Relaxed crystal structures

ScGaO2(OH)2 (Pm), relaxed in r2SCAN:
{"group": "Pm", "cell": {"a": 4.496, "b": 3.078, "c": 5.01, "beta": 90.67}, "sites": [["Ga", "1a", 0.278, 0, 0], ["Sc", "1b", 0.7181, 0.5, 0.5028], ["O", "1a", 0.4843, 0, 0.3404], ["O", "1a", 0.0183, 0, 0.6556], ["O", "1b", 0.5003, 0.5, 0.8578], ["O", "1b", 0.0068, 0.5, 0.1382], ["H", "1a", 0.1893, 0, 0.5291], ["H", "1b", 0.8251, 0.5, 0.0212]]}

LuO(OH) (P21/m), relaxed in r2SCAN:
{"group": "P2_1/m", "cell": {"a": 4.247, "b": 3.54, "c": 5.83, "beta": 109.41}, "sites": [["Lu", "2e", 0.1666, 0.25, 0.3118], ["O", "2e", 0.7322, 0.25, 0.446], ["O", "2e", 0.7507, 0.25, 0.938], ["H", "2e", 0.5175, 0.25, 0.9207]]}

GaO(OH) (Cmc21), relaxed in r2SCAN:
{"group": "Cmc2_1", "cell": {"a": 2.986, "b": 12.28, "c": 3.863}, "sites": [["Ga", "4a", 0, 0.6787, 0.25], ["O", "4a", 0, 0.2906, 0.2507], ["O", "4a", 0, 0.0742, 0.2421], ["H", "4a", 0, 0.0214, 0.4369]]}

LuO(OH) (Pmn21), relaxed in r2SCAN:
{"group": "Pmn2_1", "cell": {"a": 3.391, "b": 4.782, "c": 5.363}, "sites": [["Lu", "2a", 0, 0.281, 0], ["O", "2a", 0, 0.4837, 0.3581], ["O", "2a", 0, 0.0134, 0.6353], ["H", "2a", 0, 0.181, 0.5246]]}
